Relaxed surfaces of Cu3VO4 (C2/c)

Miller indices refer to the conventional cell with roughly a = 9.7 Å, b = 4.5 Å, c = 9.7 Å, beta = 118.2°. A slab's termination, or an adsorbate's site, needn't be the most stable one. Unless it was free, the lattice is the bulk crystal's, which may come from another functional.

A (31-2) slab with H2O added as an adsorbate (18 Cu, 2 H, 25 O and 6 V atoms), relaxed in r2SCAN+U with the first 16 atoms held:
51
Lattice="8.2555 0 0 -1.6479 8.6492 0 0 0 23.3377" pbc="T T F"
O 6.481 2.763 6.163
O 4.231 0.082 7.121
O -0.053 7.784 7.434
O 2.378 5.897 7.481
V 6.831 3.151 7.663
Cu -1.016 6.21 7.743
Cu 1.293 4.401 7.782
Cu 1.119 1.012 7.87
Cu 3.709 1.707 7.885
Cu 4.228 5.388 7.89
V 1.628 7.454 7.866
O 0.345 2.819 7.95
O 6.066 4.796 8.012
Cu 4.079 8.52 8.256
O 3.287 3.407 8.478
O 6.035 1.949 8.676
O 1.713 7.556 9.613
O 0.626 0.552 9.898
O 4.807 7.85 9.856
Cu 2.925 0.62 10.189
V 3.241 3.559 10.218
O -1.064 6.396 10.18
Cu 3.668 6.434 10.278
Cu 5.638 1.372 10.429
Cu 0.68 5.705 10.4
Cu 5.946 5.017 10.547
O 2.432 5.048 10.65
V 6.39 7.889 10.618
Cu 0.064 2.158 10.7
O 2.409 2.252 10.956
O 4.808 3.612 11.003
O -0.352 3.891 11.238
O 5.213 0.823 12.186
O 6.369 8.027 12.345
Cu 5.58 2.883 12.557
O 3.54 6.673 12.854
O 1.007 8.643 12.913
Cu 1.893 1.808 12.976
V -0.265 4.004 12.983
Cu 5.39 6.095 12.951
Cu 7.624 1.045 13.123
Cu 2.371 5.254 13.107
Cu 0.051 7.062 13.075
V 2.759 8.297 13.196
O 1.42 3.678 13.428
O -1.021 5.558 13.368
O 7.034 2.752 13.744
O 4.756 0.024 14.728
O 7.409 0.141 15.139
H 6.427 0.079 15.169
H 7.641 0.789 15.814

A (31-2) slab with H2O added as an adsorbate (18 Cu, 2 H, 25 O and 6 V atoms), relaxed in r2SCAN+U with the first 16 atoms held:
51
Lattice="8.2555 0 0 -1.6479 8.6492 0 0 0 23.3377" pbc="T T F"
O 6.481 2.763 6.163
O 4.231 0.082 7.121
O -0.053 7.784 7.434
O 2.378 5.897 7.481
V 6.831 3.151 7.663
Cu -1.016 6.21 7.743
Cu 1.293 4.401 7.782
Cu 1.119 1.012 7.87
Cu 3.709 1.707 7.885
Cu 4.228 5.388 7.89
V 1.628 7.454 7.866
O 0.345 2.819 7.95
O 6.066 4.796 8.012
Cu 4.079 8.52 8.256
O 3.287 3.407 8.478
O 6.035 1.949 8.676
O 1.731 7.543 9.6
O 0.629 0.606 9.879
O 4.829 7.872 9.86
V 3.257 3.557 10.222
O -1.044 6.444 10.186
Cu 3.697 6.438 10.231
Cu 2.939 0.58 10.29
Cu 0.716 5.751 10.436
Cu 5.704 1.437 10.452
Cu 5.972 5.045 10.525
Cu 0.087 2.247 10.632
V 6.415 7.938 10.616
O 2.477 5.058 10.652
O 2.425 2.256 11.03
O 4.836 3.628 10.969
O -0.293 3.963 11.253
O 5.353 0.91 12.23
O 6.417 8.111 12.347
O 1.233 8.328 12.367
Cu 5.564 3.018 12.592
Cu 1.973 1.934 12.848
Cu 7.618 1.161 12.924
O 3.704 6.692 12.868
Cu 0.151 6.947 12.882
V -0.257 4.084 13.007
Cu 5.462 6.055 12.994
Cu 2.416 5.391 13.13
V 2.845 8.277 13.068
O -1.019 5.614 13.447
O 1.383 3.931 13.537
O 7.068 2.769 13.724
O 4.354 0.039 14.639
O 2.103 1.382 14.734
H 2.961 0.887 14.871
H 2.095 2.138 15.331

A (31-2) slab with H2O added as an adsorbate (18 Cu, 2 H, 25 O and 6 V atoms), relaxed in r2SCAN+U with the first 16 atoms held:
51
Lattice="8.2555 0 0 -1.6479 8.6492 0 0 0 23.3377" pbc="T T F"
O 6.481 2.763 6.163
O 4.231 0.082 7.121
O -0.053 7.784 7.434
O 2.378 5.897 7.481
V 6.831 3.151 7.663
Cu -1.016 6.21 7.743
Cu 1.293 4.401 7.782
Cu 1.119 1.012 7.87
Cu 3.709 1.707 7.885
Cu 4.228 5.388 7.89
V 1.628 7.454 7.866
O 0.345 2.819 7.95
O 6.066 4.796 8.012
Cu 4.079 8.52 8.256
O 3.287 3.407 8.478
O 6.035 1.949 8.676
O 1.706 7.553 9.612
O 0.597 0.532 9.918
O 4.804 7.837 9.853
Cu 2.901 0.614 10.174
V 3.225 3.548 10.215
O -1.086 6.395 10.228
Cu 3.648 6.437 10.315
Cu 5.633 1.425 10.426
Cu 0.656 5.704 10.378
O 2.395 5.025 10.61
Cu 5.924 5.035 10.644
Cu 0.065 2.172 10.652
V 6.358 7.878 10.657
O 2.379 2.242 10.941
O 4.774 3.627 11.042
O -0.347 3.883 11.241
O 5.209 0.895 12.174
O 6.301 8.031 12.403
Cu 5.556 2.967 12.614
O 3.448 6.705 12.628
O 2.654 0.023 12.942
Cu 7.557 1.094 12.983
Cu 1.897 1.81 12.997
V -0.238 3.986 12.986
Cu 2.346 5.261 13.026
Cu 5.398 6.115 13.016
Cu 0.106 7.062 13.076
V 2.771 8.307 13.128
O 1.445 3.665 13.422
O -0.92 5.548 13.388
O 7.044 2.722 13.749
O 3.227 8.511 14.666
O 4.964 6.415 15.094
H 4.373 7.197 15.149
H 5.712 6.588 15.672

A (31-2) slab with H2O added as an adsorbate (18 Cu, 2 H, 25 O and 6 V atoms), relaxed in r2SCAN+U with the first 16 atoms held:
51
Lattice="8.2555 0 0 -1.6479 8.6492 0 0 0 23.3377" pbc="T T F"
O 6.481 2.763 6.163
O 4.231 0.082 7.121
O -0.053 7.784 7.434
O 2.378 5.897 7.481
V 6.831 3.151 7.663
Cu -1.016 6.21 7.743
Cu 1.293 4.401 7.782
Cu 1.119 1.012 7.87
Cu 3.709 1.707 7.885
Cu 4.228 5.388 7.89
V 1.628 7.454 7.866
O 0.345 2.819 7.95
O 6.066 4.796 8.012
Cu 4.079 8.52 8.256
O 3.287 3.407 8.478
O 6.035 1.949 8.676
O 1.714 7.533 9.612
O 4.818 7.746 9.779
O 0.6 0.481 9.9
Cu 2.9 0.595 10.172
V 3.236 3.534 10.222
O -1.085 6.34 10.223
Cu 3.658 6.382 10.258
Cu 5.593 1.465 10.441
Cu 0.676 5.694 10.419
Cu 0.035 2.127 10.591
Cu 5.934 4.93 10.583
V 6.347 7.826 10.617
O 2.424 5.022 10.66
O 2.345 2.232 10.894
O 4.809 3.503 11.062
O -0.436 3.835 11.147
O 5.139 0.642 12.049
O 6.2 7.974 12.348
Cu 7.305 1.056 12.781
Cu 1.818 1.719 12.935
Cu 4.655 3.378 12.935
V -0.356 3.905 12.893
O 0.93 8.557 12.865
Cu 5.279 5.994 12.989
O 3.45 6.608 13.029
Cu -0.039 6.982 13.018
Cu 2.398 5.082 13.153
V 2.695 8.268 13.172
O 7.146 5.47 13.31
O 1.314 3.568 13.375
O 6.875 2.7 13.518
O 4.667 0.252 14.643
H 4.467 1.819 14.783
O 4.316 2.821 14.752
H 5.002 3.192 15.32

A (31-2) slab with H2O added as an adsorbate (18 Cu, 2 H, 25 O and 6 V atoms), relaxed in r2SCAN+U with the first 16 atoms held:
51
Lattice="8.2555 0 0 -1.6479 8.6492 0 0 0 23.3377" pbc="T T F"
O 6.481 2.763 6.163
O 4.231 0.082 7.121
O -0.053 7.784 7.434
O 2.378 5.897 7.481
V 6.831 3.151 7.663
Cu -1.016 6.21 7.743
Cu 1.293 4.401 7.782
Cu 1.119 1.012 7.87
Cu 3.709 1.707 7.885
Cu 4.228 5.388 7.89
V 1.628 7.454 7.866
O 0.345 2.819 7.95
O 6.066 4.796 8.012
Cu 4.079 8.52 8.256
O 3.287 3.407 8.478
O 6.035 1.949 8.676
O 1.727 7.545 9.603
O 4.835 7.803 9.801
O 0.622 0.548 9.894
V 3.287 3.54 10.226
O -1.051 6.395 10.216
Cu 3.702 6.393 10.211
Cu 2.875 0.568 10.277
Cu 0.711 5.703 10.441
Cu 5.617 1.481 10.457
Cu 5.964 4.966 10.505
Cu 0.042 2.188 10.593
O 2.481 5.039 10.648
V 6.384 7.885 10.615
O 2.369 2.249 10.979
O 4.891 3.499 10.976
O -0.385 3.896 11.176
O 5.201 0.637 12.08
O 6.26 8.05 12.338
O 1.112 8.239 12.461
Cu 7.262 1.099 12.757
Cu 2.469 2.496 12.864
Cu 4.786 3.349 12.934
V -0.472 3.97 12.93
Cu -0.012 6.869 12.891
Cu 5.282 5.979 12.974
O 3.512 6.578 12.968
V 2.728 8.173 13.052
Cu 2.253 5.233 13.169
O 7.051 5.524 13.376
O 6.733 2.729 13.477
O 1.12 3.84 13.604
O 3.719 2.567 14.367
O 4.451 0.108 14.694
H 4.202 1.079 14.771
H 3.379 3.166 15.039

A (31-2) slab with NH3 added as an adsorbate (18 Cu, 3 H, 1 N, 24 O and 6 V atoms), relaxed in r2SCAN+U with the first 16 atoms held:
52
Lattice="8.2555 0 0 -1.6479 8.6492 0 0 0 23.3377" pbc="T T F"
O 6.481 2.763 6.163
O 4.231 0.082 7.121
O -0.053 7.784 7.434
O 2.378 5.897 7.481
V 6.831 3.151 7.663
Cu -1.016 6.21 7.743
Cu 1.293 4.401 7.782
Cu 1.119 1.012 7.87
Cu 3.709 1.707 7.885
Cu 4.228 5.388 7.89
V 1.628 7.454 7.866
O 0.345 2.819 7.95
O 6.066 4.796 8.012
Cu 4.079 8.52 8.256
O 3.287 3.407 8.478
O 6.035 1.949 8.676
O 1.717 7.557 9.612
O 0.635 0.556 9.902
O 4.808 7.857 9.859
Cu 2.93 0.619 10.196
V 3.245 3.564 10.216
O -1.06 6.396 10.171
Cu 3.671 6.438 10.275
Cu 5.659 1.372 10.439
Cu 0.685 5.713 10.406
Cu 5.95 5.015 10.527
V 6.395 7.891 10.617
Cu 0.072 2.158 10.707
O 2.437 5.053 10.653
O 2.415 2.256 10.955
O 4.816 3.61 10.992
O -0.343 3.889 11.243
O 5.256 0.841 12.211
O 6.388 8.017 12.339
Cu 5.59 2.906 12.555
O 2.682 0.001 12.88
Cu 5.405 6.079 12.928
O 3.562 6.671 12.858
Cu 1.92 1.817 12.979
V -0.247 4.017 12.984
Cu 0.087 7.065 13.03
Cu 2.397 5.249 13.107
Cu 7.661 1.023 13.212
V 2.786 8.303 13.198
O 1.438 3.677 13.436
O -0.998 5.58 13.376
O 7.038 2.789 13.745
O 4.735 0.016 14.737
N 7.582 0.332 15.215
H 6.581 0.18 15.36
H 6.425 8.128 15.455
H 7.885 1.052 15.86

A (31-2) slab with NH3 added as an adsorbate (18 Cu, 3 H, 1 N, 24 O and 6 V atoms), relaxed in r2SCAN+U with the first 16 atoms held:
52
Lattice="8.2555 0 0 -1.6479 8.6492 0 0 0 23.3377" pbc="T T F"
O 6.481 2.763 6.163
O 4.231 0.082 7.121
O -0.053 7.784 7.434
O 2.378 5.897 7.481
V 6.831 3.151 7.663
Cu -1.016 6.21 7.743
Cu 1.293 4.401 7.782
Cu 1.119 1.012 7.87
Cu 3.709 1.707 7.885
Cu 4.228 5.388 7.89
V 1.628 7.454 7.866
O 0.345 2.819 7.95
O 6.066 4.796 8.012
Cu 4.079 8.52 8.256
O 3.287 3.407 8.478
O 6.035 1.949 8.676
O 1.705 7.551 9.612
O 4.803 7.834 9.85
O 0.593 0.515 9.943
Cu 2.898 0.613 10.167
V 3.227 3.549 10.214
O -1.098 6.386 10.246
Cu 0.642 5.688 10.34
Cu 3.629 6.446 10.312
Cu 5.636 1.441 10.427
O 2.381 5.02 10.589
Cu 0.067 2.16 10.662
Cu 5.916 5.038 10.665
V 6.341 7.867 10.676
O 2.374 2.245 10.925
O 4.76 3.65 11.073
O -0.333 3.878 11.239
O 5.227 0.931 12.182
O 6.259 8 12.427
Cu 5.576 3.002 12.625
O 3.386 6.747 12.559
O 2.644 0.051 12.909
Cu 7.546 1.087 12.987
Cu 1.902 1.817 13.001
V -0.199 3.975 12.982
Cu 2.336 5.271 12.97
Cu 5.392 6.142 13.072
Cu 0.141 7.077 13.081
V 2.762 8.338 13.111
O 1.487 3.657 13.426
O -0.818 5.538 13.406
O 7.059 2.732 13.756
O 3.2 8.498 14.654
N 4.993 6.129 15.095
H 4.368 6.919 15.268
H 4.537 5.292 15.442
H 5.837 6.255 15.641

A (31-2) slab with NH3 added as an adsorbate (18 Cu, 3 H, 1 N, 24 O and 6 V atoms), relaxed in r2SCAN+U with the first 16 atoms held:
52
Lattice="8.2555 0 0 -1.6479 8.6492 0 0 0 23.3377" pbc="T T F"
O 6.481 2.763 6.163
O 4.231 0.082 7.121
O -0.053 7.784 7.434
O 2.378 5.897 7.481
V 6.831 3.151 7.663
Cu -1.016 6.21 7.743
Cu 1.293 4.401 7.782
Cu 1.119 1.012 7.87
Cu 3.709 1.707 7.885
Cu 4.228 5.388 7.89
V 1.628 7.454 7.866
O 0.345 2.819 7.95
O 6.066 4.796 8.012
Cu 4.079 8.52 8.256
O 3.287 3.407 8.478
O 6.035 1.949 8.676
O 1.717 7.535 9.612
O 4.816 7.761 9.789
O 0.602 0.494 9.895
Cu 2.906 0.594 10.18
V 3.243 3.536 10.219
O -1.08 6.352 10.217
Cu 3.663 6.388 10.273
Cu 0.678 5.708 10.431
Cu 5.602 1.472 10.45
Cu 0.031 2.135 10.591
Cu 5.942 4.94 10.573
V 6.351 7.838 10.615
O 2.422 5.019 10.653
O 2.353 2.236 10.895
O 4.819 3.514 11.051
O -0.437 3.838 11.162
O 5.179 0.714 12.104
O 6.214 7.989 12.346
Cu 7.306 1.07 12.789
O 0.932 8.572 12.821
Cu 1.795 1.724 12.899
Cu 4.632 3.426 12.921
V -0.353 3.917 12.907
Cu 5.292 6.019 12.944
O 3.453 6.623 12.915
Cu -0.018 6.985 12.998
Cu 2.344 5.135 13.076
V 2.7 8.275 13.154
O 7.152 5.485 13.312
O 1.322 3.587 13.399
O 6.898 2.712 13.554
O 4.646 0.132 14.661
N 4.314 3.011 14.766
H 4.462 1.995 14.879
H 3.387 3.239 15.109
H 4.995 3.482 15.352

A (31-2) slab (18 Cu, 24 O and 6 V atoms), relaxed in r2SCAN+U with the first 16 atoms held:
48
Lattice="8.2555 0 0 -1.6479 8.6492 0 0 0 23.3377" pbc="T T F"
O 6.481 2.763 6.163
O 4.231 0.082 7.121
O -0.053 7.784 7.434
O 2.378 5.897 7.481
V 6.831 3.151 7.663
Cu -1.016 6.21 7.743
Cu 1.293 4.401 7.782
Cu 1.119 1.012 7.87
Cu 3.709 1.707 7.885
Cu 4.228 5.388 7.89
V 1.628 7.454 7.866
O 0.345 2.819 7.95
O 6.066 4.796 8.012
Cu 4.079 8.52 8.256
O 3.287 3.407 8.478
O 6.035 1.949 8.676
O 1.716 7.555 9.612
O 4.821 7.823 9.838
O 0.613 0.541 9.901
Cu 2.93 0.613 10.202
V 3.23 3.555 10.218
O -1.066 6.395 10.206
Cu 3.666 6.429 10.289
Cu 5.63 1.397 10.419
Cu 0.679 5.721 10.425
Cu 0.078 2.177 10.648
O 2.423 5.043 10.645
Cu 5.946 5.008 10.559
V 6.382 7.883 10.632
O 2.391 2.247 10.949
O 4.793 3.611 11.007
O -0.353 3.885 11.239
O 5.229 0.843 12.163
O 6.323 8.03 12.373
Cu 5.542 2.921 12.587
O 3.55 6.644 12.835
O 1.017 8.622 12.896
Cu 7.553 1.081 12.965
Cu 1.888 1.777 12.982
V -0.269 3.985 12.985
Cu 5.387 6.049 12.958
Cu 2.375 5.231 13.105
Cu 0.068 7.04 13.066
V 2.788 8.292 13.18
O 1.413 3.655 13.416
O -1.016 5.544 13.371
O 7.031 2.708 13.727
O 4.79 0.035 14.678
